Relaxed surfaces of MgNiAs (F-43m)

Miller indices refer to the conventional cell with roughly a = 5.7 Å. A slab's termination, or an adsorbate's site, needn't be the most stable one. Unless it was free, the lattice is the bulk crystal's, which may come from another functional.

A (210) slab (12 As, 12 Mg and 12 Ni atoms), relaxed in RPBE with the first 14 atoms held:
36
Lattice="7.17 0 0 -2.39 10.6884 0 0 0 22.1743" pbc="T T F"
Ni 3.585 0 9.778
Ni -1.195 5.344 9.778
Mg 2.39 2.138 10.433
As 3.585 4.81 10.433
Mg 4.78 7.482 10.433
As -1.195 10.154 10.433
Ni 0 1.603 11.087
Ni 2.39 6.947 11.087
As 4.78 1.069 11.742
Mg 5.975 3.741 11.742
As 0 6.413 11.742
Mg 1.195 9.085 11.742
Ni 3.585 3.207 12.396
Ni -1.195 8.551 12.396
Mg 4.111 5.392 7.615
As -1.181 7.13 7.814
As 3.432 1.653 7.901
Mg 0.112 9.454 7.919
Ni 2.354 3.723 8.529
Ni 4.759 9.046 8.599
Mg 1.158 6.131 8.827
Ni 4.868 3.235 8.878
Mg 5.973 0.712 8.974
As 0.067 3.338 9.189
As 2.476 8.663 9.197
As 1.208 2.838 12.994
As 3.633 8.133 13.006
Ni 5.046 6.233 13.124
Mg 0.262 0.176 13.266
Mg 2.466 5.44 13.321
Ni -0.061 4.791 13.63
Ni 2.453 10.117 13.561
Mg 3.388 1.54 14.24
As 4.888 4.178 14.285
As 0.185 9.705 14.349
Mg -0.186 7.175 14.593

A (210) slab (12 As, 12 Mg and 12 Ni atoms), relaxed in RPBE with the first 19 atoms held:
36
Lattice="7.17 0 0 -2.39 10.6884 0 0 0 22.1743" pbc="T T F"
Mg 4.111 5.392 6.365
As -1.181 7.13 6.564
As 3.432 1.653 6.651
Mg 0.112 9.454 6.669
Ni 2.354 3.723 7.279
Ni 4.759 9.046 7.349
Ni 4.868 3.235 7.628
Mg 1.158 6.131 7.577
Mg 5.973 0.712 7.724
As 0.067 3.338 7.939
As 2.476 8.663 7.947
Ni 3.585 0 8.528
Ni -1.195 5.344 8.528
Mg 2.39 2.138 9.183
As 3.585 4.81 9.183
Mg 4.78 7.482 9.183
As -1.195 10.154 9.183
Ni 0 1.603 9.837
Ni 2.39 6.947 9.837
As -0.001 6.366 10.421
Mg 1.069 9.01 10.444
As 4.959 0.789 10.461
Mg 5.671 3.498 10.455
Ni -1.291 8.474 11.22
Ni 3.216 3.847 11.345
Ni 4.691 6.016 11.385
As 1.045 2.878 11.676
As 3.591 8.153 11.777
Mg 0.205 0.14 12.018
Ni -0.256 4.807 12.243
Ni 2.324 10.032 12.322
Mg 2.14 5.889 12.473
Mg 3.309 1.563 12.595
As 4.755 4.325 13.113
As 0.066 9.624 13.082
Mg -0.788 7.073 13.317

A (210) slab (12 As, 12 Mg and 12 Ni atoms), relaxed in RPBE with the first 19 atoms held:
36
Lattice="7.17 0 0 -2.39 10.6884 0 0 0 22.1743" pbc="T T F"
Mg -0.186 7.175 6.332
As 4.888 4.178 6.639
As 0.185 9.705 6.575
Mg 3.388 1.54 6.684
Ni -0.061 4.791 7.294
Ni 2.453 10.117 7.363
Mg 2.466 5.44 7.603
Mg 0.262 0.176 7.659
Ni 5.046 6.233 7.8
As 1.208 2.838 7.931
As 3.633 8.133 7.918
Ni 3.585 3.207 8.528
Ni -1.195 8.551 8.528
As 4.78 1.069 9.183
Mg 5.975 3.741 9.183
As 0 6.413 9.183
Mg 1.195 9.085 9.183
Ni 0 1.603 9.837
Ni 2.39 6.947 9.837
Mg 2.377 2.05 10.425
Mg 4.809 7.376 10.445
As 3.483 4.774 10.541
As -1.274 10.175 10.468
Ni 3.725 0.052 11.197
Ni -1.17 5.298 11.331
As 0.066 3.28 11.734
As 2.492 8.632 11.706
Mg 6.072 0.685 12.019
Ni 4.843 3.135 11.971
Mg 1.196 6.112 12.113
Ni 4.768 8.992 12.272
Ni 2.333 3.647 12.378
Mg 0.099 9.415 12.91
As 3.415 1.616 13.048
As -1.206 7.082 13.102
Mg 4.141 5.247 13.344

A (210) slab with H added as an adsorbate (12 As, 1 H, 12 Mg and 12 Ni atoms), relaxed in RPBE with the first 19 atoms held:
37
Lattice="7.17 0 0 -2.39 10.6884 0 0 0 22.1743" pbc="T T F"
Mg 4.111 5.392 6.365
As -1.181 7.13 6.564
As 3.432 1.653 6.651
Mg 0.112 9.454 6.669
Ni 2.354 3.723 7.279
Ni 4.759 9.046 7.349
Ni 4.868 3.235 7.628
Mg 1.158 6.131 7.577
Mg 5.973 0.712 7.724
As 0.067 3.338 7.939
As 2.476 8.663 7.947
Ni 3.585 0 8.528
Ni -1.195 5.344 8.528
Mg 2.39 2.138 9.183
As 3.585 4.81 9.183
Mg 4.78 7.482 9.183
As -1.195 10.154 9.183
Ni 0 1.603 9.837
Ni 2.39 6.947 9.837
As -0.008 6.348 10.404
Mg 1.057 9.01 10.438
As 4.944 0.83 10.465
Mg 5.778 3.579 10.5
Ni -1.289 8.455 11.23
Ni 3.276 3.767 11.298
Ni 4.743 6.025 11.437
As 1.061 2.891 11.668
As 3.583 8.153 11.756
Mg 0.198 0.143 12.002
Ni 2.32 10.022 12.312
Ni -0.188 4.853 12.413
Mg 2.219 5.801 12.404
Mg 3.295 1.546 12.619
As 4.737 4.273 13.092
As 0.046 9.65 13.085
Mg -0.811 7.131 13.338
H 0.604 5.736 13.584

A (210) slab with OH added as an adsorbate (12 As, 1 H, 12 Mg, 12 Ni and 1 O atoms), relaxed in RPBE with the first 19 atoms held:
38
Lattice="7.17 0 0 -2.39 10.6884 0 0 0 22.1743" pbc="T T F"
Mg -0.186 7.175 6.332
As 4.888 4.178 6.639
As 0.185 9.705 6.575
Mg 3.388 1.54 6.684
Ni -0.061 4.791 7.294
Ni 2.453 10.117 7.363
Mg 2.466 5.44 7.603
Mg 0.262 0.176 7.659
Ni 5.046 6.233 7.8
As 1.208 2.838 7.931
As 3.633 8.133 7.918
Ni 3.585 3.207 8.528
Ni -1.195 8.551 8.528
As 4.78 1.069 9.183
Mg 5.975 3.741 9.183
As 0 6.413 9.183
Mg 1.195 9.085 9.183
Ni 0 1.603 9.837
Ni 2.39 6.947 9.837
Mg 2.384 1.965 10.391
As -1.311 10.14 10.418
As 3.363 4.737 10.47
Mg 4.837 7.251 10.457
Ni 3.875 0.117 11.22
Ni -0.827 5.361 11.409
As 2.555 8.69 11.639
As 0.083 3.217 11.694
Ni 4.831 3.2 11.754
Mg 6.179 0.687 12.078
Ni 4.816 8.957 12.24
Ni 2.31 3.552 12.277
Mg 1.417 6.312 12.438
Mg 0.129 9.477 12.808
As 3.537 1.674 13.034
As -1.082 7.121 13.113
Mg 4.361 5.182 13.311
O 2.567 5.65 13.95
H 2.161 5.42 14.797
